Relaxed structures from a DFT study of a free-standing (01-11) film of 6 cation layers cut from hexagonal (P-3m1) La2O3; indexed on a 3.9 × 3.9 × 6.1 Å cell, in-plane lattice relaxed, with areas as cut, bare

They can include metastable forms, forms that only their symmetry keeps from distorting, and reference structures, such as a clean host or a free molecule. Many lattices were held, and may come from another functional. Learned potentials proposed many of the starting structures, and made any amorphous part.

A film (12 La and 18 O atoms), relaxed in r2SCAN+rVV10 with the lattice free:
30
Lattice="3.8538 -0.0041 0 1.9195 6.9019 0 0 0 30.9" pbc="T T F"
O 3.875 6.819 6.995
La 3.884 1.048 7.647
O 1.948 3.023 8.051
La 3.874 4.773 8.16
O 1.949 5.907 8.852
O 3.877 1.544 9.949
La 1.951 2.722 10.621
O 3.875 4.576 10.732
La 1.944 6.363 11.134
O 1.952 0.588 11.893
O 1.946 3.345 12.935
La 3.874 4.457 13.72
O 1.944 6.258 14.027
La 1.948 1.192 14.168
O 3.876 2.353 14.868
O 3.87 4.909 16.032
La 1.944 6.074 16.732
O 1.948 1.008 16.874
La 3.871 2.805 17.18
O 1.945 3.921 17.965
O 1.94 6.678 19.008
La 1.948 0.903 19.766
O 3.871 2.686 20.168
La 1.941 4.544 20.279
O 3.869 5.718 20.951
O 1.943 1.359 22.048
La 3.871 2.489 22.74
O 1.943 4.244 22.85
La 3.861 6.214 23.254
O 3.87 0.443 23.905
